Relaxed structures from a DFT study of CH3CHO adsorbed on Si-terminated CoSi2(111)

They can include metastable forms and reference structures, such as a clean host or a free molecule. Learned potentials proposed many of the starting structures, and made any amorphous part.

A slab (C2Co36H4OSi72), relaxed in rev-vdW-DF2 with the first 54 atoms held:
115
Lattice="11.3475 0 0 -5.6737 9.8272 0 0 0 27.5" pbc="T T F"
Si 0 2.184 6
Si 3.783 2.184 6
Si 7.565 2.184 6
Si -1.891 5.46 6
Si 1.891 5.46 6
Si 5.674 5.46 6
Si -3.782 8.735 6
Si 0 8.735 6
Si 3.783 8.735 6
Co 1.891 1.092 6.772
Co 5.674 1.092 6.772
Co 9.456 1.092 6.772
Co 0 4.368 6.772
Co 3.783 4.368 6.772
Co 7.565 4.368 6.772
Co -1.891 7.643 6.772
Co 1.891 7.643 6.772
Co 5.674 7.643 6.772
Si 0 0 7.544
Si 3.783 0 7.544
Si 7.565 0 7.544
Si -1.891 3.276 7.544
Si 1.891 3.276 7.544
Si 5.674 3.276 7.544
Si -3.783 6.552 7.544
Si 0 6.552 7.544
Si 3.783 6.552 7.544
Si 1.891 1.092 9.088
Si 5.674 1.092 9.088
Si 9.456 1.092 9.088
Si 0 4.368 9.088
Si 3.783 4.368 9.088
Si 7.565 4.368 9.088
Si -1.891 7.643 9.088
Si 1.891 7.643 9.088
Si 5.674 7.643 9.088
Co 0 0 9.861
Co 3.783 0 9.861
Co 7.565 0 9.861
Co -1.891 3.276 9.861
Co 1.891 3.276 9.861
Co 5.674 3.276 9.861
Co -3.783 6.552 9.861
Co 0 6.552 9.861
Co 3.783 6.552 9.861
Si 0 2.184 10.633
Si 3.783 2.184 10.633
Si 7.565 2.184 10.633
Si -1.891 5.46 10.633
Si 1.891 5.46 10.633
Si 5.674 5.46 10.633
Si -3.782 8.735 10.633
Si 0 8.735 10.633
Si 3.783 8.735 10.633
Si -1.866 3.251 12.198
Si 1.922 3.255 12.191
Si 5.704 3.257 12.193
Si -3.748 6.532 12.183
Si 0.026 6.535 12.196
Si 3.819 6.534 12.188
Si -5.635 9.805 12.191
Si -1.858 9.808 12.188
Si 1.922 9.819 12.192
Co 0.029 2.161 12.941
Co 3.809 2.163 12.938
Co -1.867 5.433 12.945
Co 1.922 5.443 12.931
Co 5.707 5.442 12.943
Co -3.745 8.718 12.947
Co 0.033 8.729 12.934
Co 3.809 8.726 12.929
Co 7.583 2.171 12.953
Si 1.917 1.073 13.717
Si 5.689 1.08 13.738
Si 9.472 1.085 13.716
Si 0.023 4.35 13.706
Si 3.809 4.351 13.703
Si 7.588 4.362 13.735
Si -1.855 7.622 13.708
Si 1.916 7.633 13.701
Si 5.7 7.634 13.685
Si 3.798 2.196 15.241
Si 1.932 5.434 15.235
Si -3.74 8.695 15.249
Si 0.045 8.749 15.237
Si 3.8 8.734 15.241
Si 0.032 2.151 15.258
Si 7.553 2.192 15.275
Si 5.684 5.441 15.263
Si -1.868 5.458 15.274
Co 1.927 1.047 16.026
Co 9.457 1.095 16.019
Co 0.023 4.325 16.008
Co 3.801 4.356 16.012
Co -1.774 7.608 15.991
Co 1.922 7.647 16.006
Co 5.677 7.632 15.964
Co 5.649 1.059 16.069
Co 7.585 4.401 16.055
Si 0.117 6.475 16.622
Si 7.582 0.003 16.695
Si 1.909 3.245 16.686
Si -1.885 3.266 16.689
Si 5.693 3.27 16.715
Si 3.8 6.548 16.686
Si 5.67 9.816 16.664
Si 3.752 0.035 16.84
Si -3.789 6.6 16.783
O -1.942 8.424 17.857
C -3.069 7.606 18.362
H -3.858 8.297 18.704
H -1.792 6.026 19.124
C -2.552 6.737 19.484
H -3.385 6.156 19.908
H -2.108 7.353 20.282

A slab (C2Co36H4OSi72), relaxed in rev-vdW-DF2 with the first 54 atoms held:
115
Lattice="11.3475 0 0 -5.6737 9.8272 0 0 0 27.5" pbc="T T F"
Si 0 2.184 6
Si 3.783 2.184 6
Si 7.565 2.184 6
Si -1.891 5.46 6
Si 1.891 5.46 6
Si 5.674 5.46 6
Si -3.782 8.735 6
Si 0 8.735 6
Si 3.783 8.735 6
Co 1.891 1.092 6.772
Co 5.674 1.092 6.772
Co 9.456 1.092 6.772
Co 0 4.368 6.772
Co 3.783 4.368 6.772
Co 7.565 4.368 6.772
Co -1.891 7.643 6.772
Co 1.891 7.643 6.772
Co 5.674 7.643 6.772
Si 0 0 7.544
Si 3.783 0 7.544
Si 7.565 0 7.544
Si -1.891 3.276 7.544
Si 1.891 3.276 7.544
Si 5.674 3.276 7.544
Si -3.783 6.552 7.544
Si 0 6.552 7.544
Si 3.783 6.552 7.544
Si 1.891 1.092 9.088
Si 5.674 1.092 9.088
Si 9.456 1.092 9.088
Si 0 4.368 9.088
Si 3.783 4.368 9.088
Si 7.565 4.368 9.088
Si -1.891 7.643 9.088
Si 1.891 7.643 9.088
Si 5.674 7.643 9.088
Co 0 0 9.861
Co 3.783 0 9.861
Co 7.565 0 9.861
Co -1.891 3.276 9.861
Co 1.891 3.276 9.861
Co 5.674 3.276 9.861
Co -3.783 6.552 9.861
Co 0 6.552 9.861
Co 3.783 6.552 9.861
Si 0 2.184 10.633
Si 3.783 2.184 10.633
Si 7.565 2.184 10.633
Si -1.891 5.46 10.633
Si 1.891 5.46 10.633
Si 5.674 5.46 10.633
Si -3.782 8.735 10.633
Si 0 8.735 10.633
Si 3.783 8.735 10.633
Si 1.931 3.248 12.191
Si -1.872 3.252 12.195
Si 5.704 3.254 12.192
Si -3.752 6.534 12.189
Si 0.03 6.548 12.195
Si 3.812 6.533 12.187
Si -5.642 9.809 12.187
Si -1.855 9.811 12.194
Si 1.918 9.815 12.181
Co 0.029 2.165 12.933
Co 3.821 2.161 12.947
Co -1.865 5.444 12.938
Co 1.919 5.436 12.927
Co 5.7 5.445 12.932
Co -3.754 8.719 12.933
Co 3.812 8.72 12.934
Co 7.576 2.164 12.962
Co 0.028 8.738 12.966
Si 1.918 1.076 13.704
Si 9.472 1.075 13.682
Si 0.02 4.353 13.695
Si 3.808 4.351 13.705
Si 7.585 4.355 13.709
Si -1.868 7.633 13.707
Si 1.916 7.632 13.675
Si 5.699 7.63 13.698
Si 5.696 1.08 13.786
Si 0.032 2.169 15.242
Si 1.911 5.424 15.233
Si 5.69 5.464 15.233
Si -3.77 8.716 15.241
Si 3.822 8.706 15.249
Si 3.825 2.159 15.263
Si 7.575 2.155 15.284
Si -1.873 5.447 15.256
Si 0.033 8.753 15.298
Co 1.917 7.606 15.95
Co 1.918 1.082 16.008
Co 9.478 1.072 15.961
Co 0.019 4.348 15.996
Co 3.794 4.35 16.012
Co 7.577 4.356 16.014
Co -1.868 7.636 16.01
Co 5.701 7.626 16.006
Co 5.709 1.1 16.224
Si -1.915 9.801 16.649
Si -1.869 3.261 16.655
Si 1.894 3.268 16.691
Si 5.674 3.341 16.652
Si -3.764 6.545 16.698
Si 0.021 6.528 16.655
Si 3.796 6.537 16.677
Si 1.957 9.74 16.736
Si -5.652 9.818 16.679
C 6.325 1.07 18.269
O 7.386 0.079 18.38
H 6.801 2.046 18.492
H -0.842 9.604 19.179
C 5.266 0.779 19.311
H 4.458 1.527 19.274
H 5.729 0.812 20.313

A slab (C2Co36H4OSi72), relaxed in rev-vdW-DF2 with the first 54 atoms held:
115
Lattice="11.3475 0 0 -5.6737 9.8272 0 0 0 27.5" pbc="T T F"
Si 0 2.184 6
Si 3.783 2.184 6
Si 7.565 2.184 6
Si -1.891 5.46 6
Si 1.891 5.46 6
Si 5.674 5.46 6
Si -3.782 8.735 6
Si 0 8.735 6
Si 3.783 8.735 6
Co 1.891 1.092 6.772
Co 5.674 1.092 6.772
Co 9.456 1.092 6.772
Co 0 4.368 6.772
Co 3.783 4.368 6.772
Co 7.565 4.368 6.772
Co -1.891 7.643 6.772
Co 1.891 7.643 6.772
Co 5.674 7.643 6.772
Si 0 0 7.544
Si 3.783 0 7.544
Si 7.565 0 7.544
Si -1.891 3.276 7.544
Si 1.891 3.276 7.544
Si 5.674 3.276 7.544
Si -3.783 6.552 7.544
Si 0 6.552 7.544
Si 3.783 6.552 7.544
Si 1.891 1.092 9.088
Si 5.674 1.092 9.088
Si 9.456 1.092 9.088
Si 0 4.368 9.088
Si 3.783 4.368 9.088
Si 7.565 4.368 9.088
Si -1.891 7.643 9.088
Si 1.891 7.643 9.088
Si 5.674 7.643 9.088
Co 0 0 9.861
Co 3.783 0 9.861
Co 7.565 0 9.861
Co -1.891 3.276 9.861
Co 1.891 3.276 9.861
Co 5.674 3.276 9.861
Co -3.783 6.552 9.861
Co 0 6.552 9.861
Co 3.783 6.552 9.861
Si 0 2.184 10.633
Si 3.783 2.184 10.633
Si 7.565 2.184 10.633
Si -1.891 5.46 10.633
Si 1.891 5.46 10.633
Si 5.674 5.46 10.633
Si -3.782 8.735 10.633
Si 0 8.735 10.633
Si 3.783 8.735 10.633
Si -1.867 3.252 12.192
Si 1.92 3.269 12.197
Si 5.7 3.256 12.184
Si -3.75 6.531 12.189
Si 0.041 6.529 12.192
Si 3.814 6.532 12.192
Si -5.646 9.812 12.191
Si -1.856 9.815 12.196
Si 1.918 9.806 12.188
Co 0.025 2.172 12.941
Co 3.802 2.18 12.947
Co 7.586 2.159 12.945
Co -1.855 5.441 12.929
Co 5.701 5.439 12.943
Co -3.756 8.72 12.932
Co 0.032 8.707 12.934
Co 3.806 8.72 12.934
Co 1.928 5.453 12.954
Si 1.914 1.083 13.71
Si 5.683 1.072 13.705
Si 9.474 1.079 13.707
Si 7.591 4.349 13.689
Si 0.032 4.36 13.716
Si 3.813 4.356 13.735
Si -1.868 7.627 13.703
Si 1.921 7.64 13.739
Si 5.693 7.63 13.701
Si -1.853 5.442 15.24
Si -3.773 8.714 15.238
Si 0.035 8.686 15.235
Si 3.835 8.715 15.237
Si 0.014 2.174 15.256
Si 3.827 2.17 15.274
Si 7.554 2.161 15.253
Si 1.954 5.475 15.277
Si 5.705 5.461 15.261
Co 5.634 1.001 15.983
Co 1.9 1.098 16.015
Co 9.453 1.084 16.013
Co 0.053 4.37 16.018
Co 7.599 4.36 15.973
Co -1.86 7.609 16.012
Co 5.704 7.635 16.009
Co 3.85 4.342 16.053
Co 1.922 7.693 16.073
Si -1.854 3.287 16.642
Si -1.974 9.758 16.628
Si 0.006 0.004 16.684
Si 1.918 3.28 16.693
Si -3.759 6.533 16.689
Si 0.032 6.538 16.699
Si 3.803 6.544 16.714
Si 7.651 0.029 16.845
Si 5.752 3.258 16.793
O 6.406 0.743 17.862
C 6.078 2.089 18.387
H 5.086 1.949 18.852
H 8.077 2.71 18.97
C 7.085 2.545 19.413
H 6.748 3.495 19.854
H 7.177 1.797 20.218

A slab (C2Co36H4OSi72), relaxed in rev-vdW-DF2 with the first 54 atoms held:
115
Lattice="11.3475 0 0 -5.6737 9.8272 0 0 0 27.5" pbc="T T F"
Si 0 2.184 6
Si 3.783 2.184 6
Si 7.565 2.184 6
Si -1.891 5.46 6
Si 1.891 5.46 6
Si 5.674 5.46 6
Si -3.782 8.735 6
Si 0 8.735 6
Si 3.783 8.735 6
Co 1.891 1.092 6.772
Co 5.674 1.092 6.772
Co 9.456 1.092 6.772
Co 0 4.368 6.772
Co 3.783 4.368 6.772
Co 7.565 4.368 6.772
Co -1.891 7.643 6.772
Co 1.891 7.643 6.772
Co 5.674 7.643 6.772
Si 0 0 7.544
Si 3.783 0 7.544
Si 7.565 0 7.544
Si -1.891 3.276 7.544
Si 1.891 3.276 7.544
Si 5.674 3.276 7.544
Si -3.783 6.552 7.544
Si 0 6.552 7.544
Si 3.783 6.552 7.544
Si 1.891 1.092 9.088
Si 5.674 1.092 9.088
Si 9.456 1.092 9.088
Si 0 4.368 9.088
Si 3.783 4.368 9.088
Si 7.565 4.368 9.088
Si -1.891 7.643 9.088
Si 1.891 7.643 9.088
Si 5.674 7.643 9.088
Co 0 0 9.861
Co 3.783 0 9.861
Co 7.565 0 9.861
Co -1.891 3.276 9.861
Co 1.891 3.276 9.861
Co 5.674 3.276 9.861
Co -3.783 6.552 9.861
Co 0 6.552 9.861
Co 3.783 6.552 9.861
Si 0 2.184 10.633
Si 3.783 2.184 10.633
Si 7.565 2.184 10.633
Si -1.891 5.46 10.633
Si 1.891 5.46 10.633
Si 5.674 5.46 10.633
Si -3.782 8.735 10.633
Si 0 8.735 10.633
Si 3.783 8.735 10.633
Si 1.94 3.254 12.171
Si 5.704 3.256 12.198
Si 9.463 3.251 12.167
Si 0.025 6.549 12.182
Si 3.83 6.533 12.192
Si 7.576 6.528 12.197
Si -5.645 9.794 12.188
Si -1.868 9.813 12.193
Si 1.918 9.813 12.192
Co 0.026 2.149 12.913
Co 1.939 5.455 12.932
Co -3.763 8.718 12.949
Co 3.811 8.714 12.935
Co 3.811 2.169 12.954
Co 7.589 2.17 12.963
Co -1.882 5.444 12.952
Co 5.691 5.427 12.965
Co 0.02 8.724 12.952
Si 0.031 4.339 13.504
Si 1.908 1.084 13.692
Si 5.692 1.086 13.721
Si 9.481 1.077 13.685
Si 7.578 4.35 13.749
Si -1.879 7.635 13.705
Si 1.915 7.64 13.7
Si 5.69 7.619 13.72
Si 3.794 4.345 13.755
Si 0.01 2.207 15.227
Si 3.812 8.732 15.248
Si 3.808 2.166 15.274
Si 7.579 2.177 15.291
Si 5.67 5.402 15.293
Si -1.956 5.477 15.281
Si 1.961 5.485 15.256
Si -3.785 8.732 15.264
Si 0.014 8.748 15.266
Co 0.006 4.472 15.679
Co 1.892 1.117 15.984
Co 5.692 1.085 16.032
Co 9.483 1.099 15.973
Co 5.677 7.605 16.025
Co -1.904 7.658 16.012
Co 1.93 7.664 16.007
Co 3.729 4.31 16.1
Co 7.595 4.329 16.083
Si 0.014 6.592 16.564
Si 5.679 9.807 16.637
Si 3.767 0.008 16.684
Si 7.599 0.009 16.686
Si 5.669 3.28 16.744
Si 3.786 6.53 16.717
Si 7.559 6.54 16.714
Si -1.736 3.293 16.756
Si 1.689 3.318 16.797
O 0.81 3.31 18.244
C -0.615 3.492 18.433
H -0.784 4.552 18.703
H 10.414 1.52 19.272
C -1.068 2.575 19.551
H 9.214 2.742 19.773
H -0.481 2.774 20.462
